Relaxed structures from a DFT study of one Hf atom on free-standing monolayer 1H-MoSe2 with one Mo vacancy

They can include metastable forms and reference structures, such as a clean host or a free molecule. Learned potentials proposed many of the starting structures, and made any amorphous part.

A slab (HfMo26Se54, net moment 2 μB), relaxed in r2SCAN+rVV10:
81
Lattice="14.8664 8.5831 0 -14.8664 8.5831 0 0 0 17" pbc="T T F"
Se -1.946 16.026 6.537
Se -3.199 1.925 6.837
Se 9.749 7.539 6.78
Se -3.449 13.231 6.78
Se 0.083 13.408 6.838
Se 0.035 2.022 6.888
Se -8.203 4.736 6.9
Se -4.914 4.725 6.903
Se 1.667 4.824 6.898
Se 4.926 4.75 6.904
Se -1.625 4.851 6.868
Se -13.084 7.578 6.889
Se -9.841 7.589 6.898
Se -6.575 7.582 6.904
Se -3.287 7.632 6.896
Se 6.566 7.616 6.893
Se 0.015 7.669 6.9
Se 3.294 7.656 6.904
Se -8.275 10.449 6.904
Se -4.974 10.436 6.893
Se -11.587 10.46 6.926
Se -1.646 10.499 6.877
Se 1.649 10.523 6.903
Se 4.98 10.479 6.897
Se 8.283 10.466 6.877
Se -6.681 13.292 6.872
Se 3.403 13.308 6.868
Mo 11.458 8.457 8.333
Mo -1.799 14.252 8.333
Mo -1.589 2.957 8.507
Mo 8.239 8.565 8.529
Mo -3.315 11.411 8.529
Mo 9.964 11.366 8.528
Mo -0.027 11.504 8.528
Mo -5.021 14.251 8.489
Mo 1.78 14.287 8.507
Mo 1.656 2.937 8.564
Mo -6.56 5.677 8.565
Mo -3.278 5.73 8.554
Mo 6.583 5.702 8.551
Mo 0.011 5.769 8.559
Mo 3.308 5.758 8.567
Mo -11.481 8.524 8.564
Mo -8.212 8.544 8.566
Mo -4.942 8.552 8.563
Mo -1.643 8.606 8.556
Mo 1.651 8.622 8.565
Mo 4.95 8.586 8.563
Mo -9.918 11.424 8.565
Mo -6.623 11.409 8.551
Mo 3.338 11.438 8.554
Mo 6.646 11.415 8.556
Mo 5.016 14.266 8.559
Se -0.753 16.716 8.833
Se 11.704 10.324 10.113
Se -0.06 13.532 10.113
Se 0.019 2.022 10.224
Se -4.898 4.69 10.2
Se -1.633 4.801 10.216
Se 1.662 4.825 10.23
Se 4.942 4.756 10.219
Se -13.091 7.563 10.225
Se -9.843 7.585 10.23
Se -6.57 7.582 10.228
Se -3.282 7.627 10.22
Se 6.595 7.616 10.205
Se 9.874 7.567 10.209
Se 0.006 7.668 10.223
Se 3.296 7.661 10.228
Se -11.584 10.462 10.202
Se -8.262 10.461 10.219
Se -4.959 10.462 10.205
Se -1.641 10.519 10.199
Se 4.978 10.486 10.22
Se 8.303 10.461 10.199
Se 1.627 10.554 10.2
Se -6.636 13.318 10.195
Se -3.362 13.325 10.209
Se 3.355 13.326 10.216
Se 6.658 13.312 10.223
Hf -2.399 15.764 10.463

A slab (HfMo26Se54), relaxed in r2SCAN+rVV10:
81
Lattice="14.8664 8.5831 0 -14.8664 8.5831 0 0 0 17" pbc="T T F"
Se -4.956 4.755 6.232
Se -1.661 4.797 6.244
Se 1.659 4.798 6.244
Se 4.953 4.755 6.232
Se -6.617 7.624 6.221
Se -3.312 7.642 6.215
Se -0.002 7.641 6.229
Se 3.309 7.642 6.215
Se 6.614 7.624 6.221
Se -8.276 10.486 6.236
Se -4.965 10.497 6.219
Se -1.652 10.502 6.243
Se 1.649 10.502 6.243
Se 4.961 10.497 6.219
Se 8.273 10.485 6.236
Se -6.595 13.353 6.241
Se 6.592 13.353 6.241
Se -9.928 7.624 6.27
Se 9.925 7.624 6.271
Se -11.607 10.455 6.304
Se 11.604 10.455 6.305
Se -3.274 13.364 6.289
Se -0.002 13.361 6.316
Se 3.27 13.364 6.288
Se -0.001 1.923 6.466
Se -1.55 16.254 6.556
Se 1.548 16.254 6.554
Mo 4.96 2.862 7.909
Mo -1.677 2.974 7.946
Mo 1.673 2.974 7.945
Mo -6.607 5.719 7.886
Mo 6.604 5.719 7.886
Mo -3.322 5.755 7.891
Mo -0.002 5.756 7.908
Mo 3.319 5.755 7.891
Mo -8.244 8.579 7.901
Mo -4.965 8.588 7.874
Mo -1.662 8.586 7.884
Mo 1.658 8.586 7.884
Mo 4.962 8.588 7.874
Mo 8.241 8.579 7.901
Mo -6.615 11.436 7.888
Mo -3.329 11.422 7.904
Mo -0.002 11.418 7.93
Mo 3.326 11.422 7.904
Mo 6.612 11.436 7.888
Mo 9.903 11.445 7.909
Mo -4.965 14.297 7.931
Mo 4.962 14.297 7.93
Mo -11.507 8.54 7.975
Mo 11.504 8.541 7.976
Mo -1.646 14.212 8.005
Mo 1.643 14.212 8.005
Se -6.589 7.623 9.544
Se 6.586 7.623 9.544
Se -3.322 7.655 9.543
Se -0.002 7.663 9.55
Se 3.319 7.655 9.542
Se -3.324 1.928 9.576
Se 3.32 1.928 9.575
Se -4.966 4.781 9.551
Se 4.962 4.781 9.551
Se -1.686 4.883 9.586
Se 1.683 4.883 9.586
Se -9.821 7.608 9.602
Se 9.818 7.608 9.603
Se -8.251 10.49 9.557
Se -4.981 10.47 9.55
Se -1.675 10.461 9.56
Se 1.672 10.461 9.56
Se 4.978 10.471 9.55
Se 8.247 10.49 9.557
Se -6.633 13.335 9.557
Se -3.363 13.27 9.606
Se 3.359 13.27 9.605
Se 6.63 13.335 9.556
Se -0.001 13.245 9.652
Se -0.001 2.227 9.784
Se -1.907 16.039 9.865
Se 1.903 16.039 9.863
Hf -0.001 0.033 10.785

A slab (HfMo26Se54), relaxed in r2SCAN+rVV10:
81
Lattice="14.8664 8.5831 0 -14.8664 8.5831 0 0 0 17" pbc="T T F"
Se 3.312 1.912 6.838
Se -0.007 2.013 6.809
Se -8.244 4.762 6.842
Se -4.952 4.768 6.839
Se -1.66 4.822 6.827
Se 1.664 4.797 6.843
Se 4.949 4.771 6.842
Se 8.24 4.758 6.841
Se -9.881 7.626 6.843
Se -6.597 7.622 6.835
Se -3.306 7.64 6.84
Se 0.002 7.646 6.842
Se 3.302 7.643 6.835
Se 6.591 7.625 6.84
Se 9.855 7.61 6.826
Se 13.123 7.577 6.833
Se -8.26 10.484 6.842
Se -4.968 10.479 6.84
Se -1.653 10.492 6.84
Se 1.653 10.494 6.839
Se 4.963 10.484 6.84
Se 8.26 10.489 6.84
Se -3.349 13.313 6.825
Se 3.346 13.318 6.826
Se 1.739 16.155 6.809
Se -3.295 1.903 6.862
Se 0 13.362 6.862
Hf 0.037 0.021 8.5
Mo -4.958 2.864 8.5
Mo 1.686 2.894 8.5
Mo 4.955 2.861 8.5
Mo -1.658 2.955 8.5
Mo -6.596 5.721 8.5
Mo -3.309 5.737 8.5
Mo -0.003 5.744 8.5
Mo 3.307 5.749 8.5
Mo 6.597 5.72 8.5
Mo 9.89 5.71 8.5
Mo 11.467 8.545 8.5
Mo -11.517 8.597 8.5
Mo -8.235 8.573 8.5
Mo -4.959 8.579 8.5
Mo -1.655 8.592 8.5
Mo 1.657 8.594 8.5
Mo 4.95 8.583 8.5
Mo 8.238 8.578 8.5
Mo -6.615 11.437 8.5
Mo -3.319 11.429 8.5
Mo 0.001 11.441 8.5
Mo 3.314 11.433 8.5
Mo 6.614 11.437 8.5
Mo -1.734 14.242 8.5
Mo 1.731 14.252 8.5
Mo 4.972 14.292 8.5
Se -3.295 1.903 10.139
Se 0.001 13.361 10.138
Se 3.312 1.912 10.162
Se -0.007 2.012 10.191
Se -8.244 4.762 10.159
Se -4.952 4.768 10.162
Se -1.66 4.822 10.173
Se 1.664 4.797 10.157
Se 4.949 4.771 10.158
Se 8.24 4.758 10.159
Se -9.881 7.626 10.157
Se -6.597 7.622 10.165
Se -3.306 7.64 10.161
Se 0.002 7.646 10.158
Se 3.302 7.643 10.165
Se 6.591 7.625 10.161
Se 9.855 7.61 10.175
Se 13.123 7.577 10.167
Se -8.26 10.484 10.158
Se -4.968 10.479 10.161
Se -1.653 10.492 10.16
Se 1.653 10.494 10.161
Se 4.963 10.484 10.161
Se 8.26 10.489 10.16
Se -3.349 13.313 10.175
Se 3.346 13.318 10.174
Se 1.739 16.155 10.191
